Relaxed structures from a DFT study of NH2 adsorbed on bare Cu(100)

They can include metastable forms and reference structures, such as a clean host or a free molecule. Learned potentials proposed many of the starting structures, and made any amorphous part.

A slab (Cu64H2N), relaxed in r2SCAN+rVV10 with the first 32 atoms held:
67
Lattice="10.07 0 0 0 10.07 0 0 0 22" pbc="T T F"
Cu 1.259 1.259 5
Cu 3.776 1.259 5
Cu 6.294 1.259 5
Cu 8.811 1.259 5
Cu 1.259 3.776 5
Cu 3.776 3.776 5
Cu 6.294 3.776 5
Cu 8.811 3.776 5
Cu 1.259 6.294 5
Cu 3.776 6.294 5
Cu 6.294 6.294 5
Cu 8.811 6.294 5
Cu 1.259 8.811 5
Cu 3.776 8.811 5
Cu 6.294 8.811 5
Cu 8.811 8.811 5
Cu 0 0 6.78
Cu 2.518 0 6.78
Cu 5.035 0 6.78
Cu 7.553 0 6.78
Cu 0 2.518 6.78
Cu 2.518 2.518 6.78
Cu 5.035 2.518 6.78
Cu 7.553 2.518 6.78
Cu 0 5.035 6.78
Cu 2.518 5.035 6.78
Cu 5.035 5.035 6.78
Cu 7.553 5.035 6.78
Cu 0 7.553 6.78
Cu 2.518 7.553 6.78
Cu 5.035 7.553 6.78
Cu 7.553 7.553 6.78
Cu 1.258 1.259 8.574
Cu 3.771 1.259 8.564
Cu 6.299 1.259 8.563
Cu 8.812 1.259 8.574
Cu 1.258 3.768 8.564
Cu 3.794 3.795 8.594
Cu 6.276 3.795 8.594
Cu 8.812 3.768 8.565
Cu 1.262 6.294 8.563
Cu 3.791 6.294 8.593
Cu 6.279 6.294 8.591
Cu 8.809 6.294 8.563
Cu 1.258 8.82 8.564
Cu 3.794 8.793 8.595
Cu 6.276 8.793 8.594
Cu 8.812 8.821 8.564
Cu 2.52 0.003 10.307
Cu 5.035 0.022 10.307
Cu 7.55 0.003 10.307
Cu 0 2.519 10.311
Cu 2.521 2.515 10.307
Cu 5.035 2.496 10.306
Cu 7.55 2.515 10.307
Cu 0 5.037 10.305
Cu 2.474 5.022 10.29
Cu 7.596 5.023 10.289
Cu 0 7.551 10.305
Cu 2.473 7.565 10.29
Cu 7.597 7.565 10.288
Cu 0 10.069 10.312
Cu 5.036 4.976 10.458
Cu 5.036 7.612 10.458
N 5.042 6.295 11.887
H 4.228 6.293 12.494
H 5.861 6.293 12.486

A slab (Cu64H2N), relaxed in rev-vdW-DF2 with the first 32 atoms held:
67
Lattice="10.204 0 0 0 10.204 0 0 0 22.2926" pbc="T T F"
Cu 1.276 1.276 5.067
Cu 3.826 1.276 5.067
Cu 6.378 1.276 5.067
Cu 8.928 1.276 5.067
Cu 1.276 3.826 5.067
Cu 3.826 3.826 5.067
Cu 6.378 3.826 5.067
Cu 8.928 3.826 5.067
Cu 1.276 6.378 5.067
Cu 3.826 6.378 5.067
Cu 6.378 6.378 5.067
Cu 8.928 6.378 5.067
Cu 1.276 8.928 5.067
Cu 3.826 8.928 5.067
Cu 6.378 8.928 5.067
Cu 8.928 8.928 5.067
Cu 0 0 6.87
Cu 2.551 0 6.87
Cu 5.102 0 6.87
Cu 7.653 0 6.87
Cu 0 2.551 6.87
Cu 2.551 2.551 6.87
Cu 5.102 2.551 6.87
Cu 7.653 2.551 6.87
Cu 0 5.102 6.87
Cu 2.551 5.102 6.87
Cu 5.102 5.102 6.87
Cu 7.653 5.102 6.87
Cu 0 7.653 6.87
Cu 2.551 7.653 6.87
Cu 5.102 7.653 6.87
Cu 7.653 7.653 6.87
Cu 1.274 1.276 8.683
Cu 3.821 1.276 8.673
Cu 6.384 1.276 8.673
Cu 8.93 1.276 8.683
Cu 1.275 3.817 8.673
Cu 3.845 3.846 8.705
Cu 6.359 3.847 8.706
Cu 8.93 3.817 8.673
Cu 1.277 6.378 8.671
Cu 3.843 6.378 8.701
Cu 6.362 6.378 8.702
Cu 8.928 6.378 8.671
Cu 1.275 8.939 8.673
Cu 3.845 8.909 8.705
Cu 6.359 8.909 8.705
Cu 8.929 8.939 8.673
Cu 0 -0.001 10.445
Cu 2.553 0.003 10.44
Cu 5.102 0.022 10.439
Cu 7.651 0.003 10.44
Cu 2.553 2.549 10.44
Cu 5.102 2.529 10.439
Cu 7.651 2.55 10.441
Cu 0 2.552 10.445
Cu 0.001 5.102 10.437
Cu 2.506 5.09 10.418
Cu 7.699 5.091 10.418
Cu 0 7.652 10.437
Cu 2.505 7.666 10.418
Cu 7.699 7.666 10.418
Cu 5.103 5.04 10.595
Cu 5.103 7.716 10.595
N 5.101 6.378 12.022
H 4.274 6.378 12.625
H 5.926 6.378 12.628

A slab (Cu64H2N), relaxed in vdW-DF2 with the first 32 atoms held:
67
Lattice="10.6168 0 0 0 10.6168 0 0 0 23.1946" pbc="T T F"
Cu 1.327 1.327 5.271
Cu 3.981 1.327 5.271
Cu 6.636 1.327 5.271
Cu 9.289 1.327 5.271
Cu 1.327 3.981 5.271
Cu 3.981 3.981 5.271
Cu 6.636 3.981 5.271
Cu 9.289 3.981 5.271
Cu 1.327 6.636 5.271
Cu 3.981 6.636 5.271
Cu 6.636 6.636 5.271
Cu 9.289 6.636 5.271
Cu 1.327 9.289 5.271
Cu 3.981 9.289 5.271
Cu 6.636 9.289 5.271
Cu 9.289 9.289 5.271
Cu 0 0 7.148
Cu 2.655 0 7.148
Cu 5.308 0 7.148
Cu 7.963 0 7.148
Cu 0 2.655 7.148
Cu 2.655 2.655 7.148
Cu 5.308 2.655 7.148
Cu 7.963 2.655 7.148
Cu 0 5.308 7.148
Cu 2.655 5.308 7.148
Cu 5.308 5.308 7.148
Cu 7.963 5.308 7.148
Cu 0 7.963 7.148
Cu 2.655 7.963 7.148
Cu 5.308 7.963 7.148
Cu 7.963 7.963 7.148
Cu 1.324 1.327 9.031
Cu 3.973 1.327 9.016
Cu 6.644 1.327 9.016
Cu 9.293 1.327 9.032
Cu 1.326 3.966 9.015
Cu 9.292 3.966 9.016
Cu 1.327 6.636 9.013
Cu 9.29 6.636 9.013
Cu 1.326 9.305 9.015
Cu 9.291 9.305 9.016
Cu 4.008 4.011 9.068
Cu 6.609 4.011 9.068
Cu 4.002 6.636 9.057
Cu 6.615 6.636 9.057
Cu 4.008 9.261 9.068
Cu 6.609 9.261 9.067
Cu 0.001 5.305 10.846
Cu 2.591 5.292 10.82
Cu 8.027 5.293 10.82
Cu 0 7.965 10.846
Cu 2.59 7.979 10.82
Cu 8.026 7.98 10.82
Cu 0 0 10.857
Cu 2.654 0.004 10.851
Cu 5.309 0.032 10.851
Cu 7.963 0.004 10.851
Cu 5.309 2.623 10.851
Cu 0 2.655 10.857
Cu 2.654 2.651 10.851
Cu 7.963 2.651 10.852
Cu 5.309 5.199 11.061
Cu 5.309 8.073 11.061
N 5.309 6.636 12.466
H 4.491 6.636 13.074
H 6.126 6.636 13.074

A slab (Cu64H2N), relaxed in RPBE with the first 32 atoms held:
67
Lattice="10.3882 0 0 0 10.3882 0 0 0 22.6952" pbc="T T F"
Cu 1.299 1.299 5.158
Cu 3.895 1.299 5.158
Cu 6.493 1.299 5.158
Cu 9.089 1.299 5.158
Cu 1.299 3.895 5.158
Cu 3.895 3.895 5.158
Cu 6.493 3.895 5.158
Cu 9.089 3.895 5.158
Cu 1.299 6.493 5.158
Cu 3.895 6.493 5.158
Cu 6.493 6.493 5.158
Cu 9.089 6.493 5.158
Cu 1.299 9.089 5.158
Cu 3.895 9.089 5.158
Cu 6.493 9.089 5.158
Cu 9.089 9.089 5.158
Cu 0 0 6.994
Cu 2.598 0 6.994
Cu 5.194 0 6.994
Cu 7.792 0 6.994
Cu 0 2.598 6.994
Cu 2.598 2.598 6.994
Cu 5.194 2.598 6.994
Cu 7.792 2.598 6.994
Cu 0 5.194 6.994
Cu 2.598 5.194 6.994
Cu 5.194 5.194 6.994
Cu 7.792 5.194 6.994
Cu 0 7.792 6.994
Cu 2.598 7.792 6.994
Cu 5.194 7.792 6.994
Cu 7.792 7.792 6.994
Cu 1.297 1.299 8.839
Cu 3.89 1.299 8.829
Cu 6.498 1.299 8.829
Cu 9.091 1.299 8.839
Cu 1.298 3.884 8.827
Cu 9.091 3.884 8.827
Cu 1.3 6.493 8.824
Cu 9.089 6.493 8.824
Cu 1.298 9.102 8.827
Cu 9.09 9.102 8.827
Cu 3.919 3.92 8.867
Cu 6.47 3.92 8.867
Cu 3.913 6.493 8.859
Cu 6.476 6.493 8.858
Cu 3.919 9.066 8.867
Cu 6.47 9.066 8.866
Cu 2.599 0.003 10.617
Cu 5.194 0.021 10.617
Cu 7.789 0.004 10.617
Cu 0 2.599 10.623
Cu 2.599 2.595 10.617
Cu 5.194 2.577 10.617
Cu 7.789 2.595 10.618
Cu 0.001 5.194 10.611
Cu 2.547 5.181 10.592
Cu 7.843 5.181 10.592
Cu 0 7.79 10.611
Cu 2.546 7.805 10.592
Cu 7.841 7.805 10.592
Cu 0 10.387 10.623
Cu 5.194 5.141 10.803
Cu 5.194 7.845 10.803
N 5.195 6.493 12.255
H 4.375 6.493 12.863
H 6.017 6.493 12.861
